Relaxed surfaces of BaSnB2O6 (R-3)

Miller indices refer to the conventional cell with roughly a = 5.0 Å, c = 17.4 Å. A slab's termination, or an adsorbate's site, needn't be the most stable one. Unless it was free, the lattice is the bulk crystal's, which may come from another functional.

A (10-14) slab (8 B, 4 Ba, 24 O and 4 Sn atoms), relaxed in r2SCAN:
40
Lattice="5.0396 0 0 0 8.2684 0 0 0 27.3209" pbc="T T F"
O 4.802 0.105 8.345
O 1.018 4.394 8.417
B 0.075 1.303 8.818
O 1.457 1.63 8.93
Ba 2.413 7.368 8.903
O 3.745 4.895 8.955
Sn 2.524 3.304 9.21
B 0.068 4.99 9.215
O 4.208 2.195 9.426
O 0.513 5.828 10.209
O 2.138 3.41 11.178
O 3.41 7.396 11.495
B 2.514 4.442 12.031
O 1.159 7.959 12.029
Ba 4.934 2.097 12.094
Sn 5.027 6.28 12.116
O 3.851 4.604 12.281
B 2.506 8.058 12.299
O 1.578 5.128 12.749
O 2.958 0.695 13.227
O 4.601 6.627 14.094
O 0.942 2.194 14.572
O 3.708 2.718 15.04
B 0.014 7.532 15.022
Sn 2.533 1.042 15.205
Ba 2.625 5.224 15.227
B 0.006 2.88 15.29
O 1.361 7.631 15.292
O 4.15 8.194 15.826
O 0.381 3.911 16.143
O 2.007 1.494 17.112
O 3.352 5.126 17.895
B 2.452 2.332 18.106
Sn 5.035 4.018 18.111
O 3.814 2.427 18.366
O 1.063 5.692 18.391
Ba 0.107 8.222 18.418
B 2.444 6.019 18.503
O 1.502 2.928 18.904
O 2.758 7.217 18.976

A (01-12) slab (6 B, 3 Ba, 18 O and 3 Sn atoms), relaxed in r2SCAN:
30
Lattice="5.0396 0 0 0 6.555 0 0 0 29.6512" pbc="T T F"
O 1.156 6.19 9.529
O 3.969 0.637 9.809
B 4.849 6.106 9.756
O 4.194 4.93 10.099
Sn 2.603 6.012 10.926
Ba 0.002 2.666 10.99
O 2.044 4.235 11.799
O 1.172 0.451 12.117
O 3.846 0.079 12.5
B 0.126 6.433 12.829
B 2.5 3.705 12.995
O 3.849 3.548 13.202
O 1.596 3.163 13.872
O 0.433 5.836 14.031
Ba 2.52 0.743 14.826
Sn 0 4.021 14.826
O 4.606 2.205 15.62
O 3.444 4.878 15.779
O 1.19 4.493 16.449
B 2.539 4.336 16.656
B 4.914 1.609 16.823
O 1.193 1.408 17.151
O 3.867 1.036 17.534
O 2.995 3.806 17.852
Sn 2.437 2.03 18.726
Ba 5.038 5.375 18.662
O 0.845 3.112 19.552
O 1.07 0.849 19.842
B 0.191 1.936 19.895
O 3.884 1.852 20.122

A (10-17) slab (20 B, 10 Ba, 60 O and 10 Sn atoms), relaxed in r2SCAN:
100
Lattice="10.0792 0 0 -2.5198 11.7563 0 0 0 26.7032" pbc="T T F"
O 6.181 8.86 8.151
Ba -2.399 11.365 8.188
O 1.095 8.681 8.255
O -1.24 9.107 8.269
O 3.834 9.259 8.64
B 0.078 9.477 8.638
B 5.147 9.554 8.767
O 4.864 4.479 9.017
O -0.187 4.537 9.062
B 5.13 5.757 9.227
O 6.499 6.15 9.184
Sn 2.592 7.839 9.238
Sn 7.592 7.794 9.155
O 0.171 10.724 9.209
B 0.092 5.802 9.344
O 5.555 10.717 9.411
O 1.451 6.195 9.459
O 4.205 6.703 9.703
O -0.871 6.755 9.774
Ba 7.49 3.789 10.019
Ba 2.527 3.828 10.066
O 0.966 0.836 10.247
O 5.981 0.754 10.331
O 8.779 1.43 10.639
O 3.712 1.437 10.687
B 0.036 1.645 10.893
B 5.07 1.599 10.888
O 7.147 8.547 10.968
O 2.262 8.462 11.113
Sn 0.063 11.573 11.083
Sn 5.035 11.608 11.183
O 5.509 2.728 11.55
B 7.583 9.763 11.497
O 0.493 2.71 11.601
B 2.6 9.73 11.567
O -1.145 9.963 11.586
O 3.92 9.99 11.808
O 1.616 10.584 11.972
O 6.689 10.652 12.018
Ba -0.046 7.513 12.3
Ba 4.946 7.474 12.289
O 8.49 4.522 12.46
O 3.452 4.608 12.488
O 6.221 5.155 12.777
O 2.121 0.591 12.942
O 1.181 5.183 12.882
O 7.167 0.635 13.041
B 7.558 5.358 13.031
B 2.518 5.41 13.112
Sn 5.036 3.569 13.328
Sn 0.003 3.577 13.375
B 2.522 1.737 13.591
B 7.561 1.789 13.673
O 7.952 6.511 13.662
O 3.859 1.963 13.821
O 2.918 6.556 13.761
O 8.898 1.991 13.926
O 1.587 2.539 14.215
O 6.629 2.625 14.243
Ba -2.427 11.429 14.414
Ba 2.566 11.39 14.403
O 0.904 8.319 14.731
O 5.91 8.251 14.686
O -1.4 8.913 14.895
O 4.546 4.437 15.102
O 3.664 8.94 15.117
B -0.08 9.173 15.136
O -0.47 4.419 15.153
B 5.016 9.14 15.206
Sn 7.564 7.295 15.52
Sn 2.457 7.33 15.621
O 0.258 10.442 15.59
O 5.452 10.356 15.735
B -0.03 5.547 15.815
B 5.004 5.502 15.81
O 1.327 5.709 16.016
O 6.34 5.716 16.064
O -0.942 6.393 16.372
O 4.073 6.311 16.456
Ba 2.513 3.319 16.638
Ba 7.629 3.358 16.684
O 5.911 0.392 16.929
O 0.835 0.444 17
O 3.588 0.951 17.244
O 7.044 8.186 17.292
B 4.948 1.345 17.359
O 8.62 0.997 17.519
B -0.09 1.39 17.476
O 2.349 8.179 17.494
Sn -0.072 11.064 17.465
Sn 5.007 11.109 17.548
O 5.227 2.61 17.641
O 0.176 2.668 17.686
B 7.452 9.349 17.936
B 2.442 9.426 18.065
O -1.314 9.645 18.064
O 3.759 9.796 18.434
O 1.425 10.222 18.448
Ba 4.918 7.538 18.516
O 6.418 10.044 18.553

A (0001) slab (12 B, 6 Ba, 36 O and 6 Sn atoms), relaxed in r2SCAN:
60
Lattice="5.0396 0 0 0 8.7289 0 0 0 33.4217" pbc="T T F"
Ba 4.973 8.622 8.49
O 2.303 8.642 9.405
O 1.28 2.522 9.481
O 4.069 1.9 9.606
O 1.33 6.51 9.588
B 5.02 2.913 9.696
B 2.444 7.277 9.691
O 3.719 6.84 9.819
O 4.588 4.171 9.864
Sn 2.463 1.54 10.781
Sn 0.004 5.758 10.945
B 4.938 0.012 11.944
O 0.801 1.048 11.891
O 3.587 0.272 11.963
O 2.843 3.002 12.135
B 2.599 4.354 12.122
O 0.348 7.451 12.086
O 1.314 4.815 12.174
O 3.634 5.232 12.329
Ba 0.026 2.951 13.764
Ba 2.504 7.251 13.774
O 1.606 0.432 15.497
O 3.873 1.168 15.485
O 2.103 2.761 15.496
O 4.125 4.794 15.519
O 1.344 5.531 15.501
O 4.615 7.125 15.505
B 2.527 1.454 15.561
B 0 5.818 15.578
Sn 0 0 16.711
Sn 2.52 4.364 16.711
B 0 2.911 17.844
O 0.425 1.604 17.917
O 3.695 3.197 17.921
O 0.914 3.935 17.902
O 2.937 5.968 17.926
B 2.512 7.275 17.861
O 1.167 7.561 17.937
O 3.434 8.297 17.925
Ba 2.535 1.478 19.648
Ba 5.014 5.778 19.658
O 1.406 3.497 21.093
O 3.725 3.913 21.248
O 4.691 1.278 21.336
B 2.44 4.375 21.3
O 2.197 5.727 21.286
O 4.238 7.681 21.531
O 1.453 8.457 21.459
B 0.102 8.717 21.478
Sn 5.036 2.971 22.477
Sn 2.577 7.189 22.64
O 1.321 1.889 23.603
O 0.452 4.558 23.557
B 2.596 1.452 23.731
B 0.02 5.816 23.725
O 3.709 2.219 23.834
O 0.971 6.829 23.815
O 3.76 6.207 23.941
O 2.736 0.087 24.017
Ba 0.066 0.106 24.931
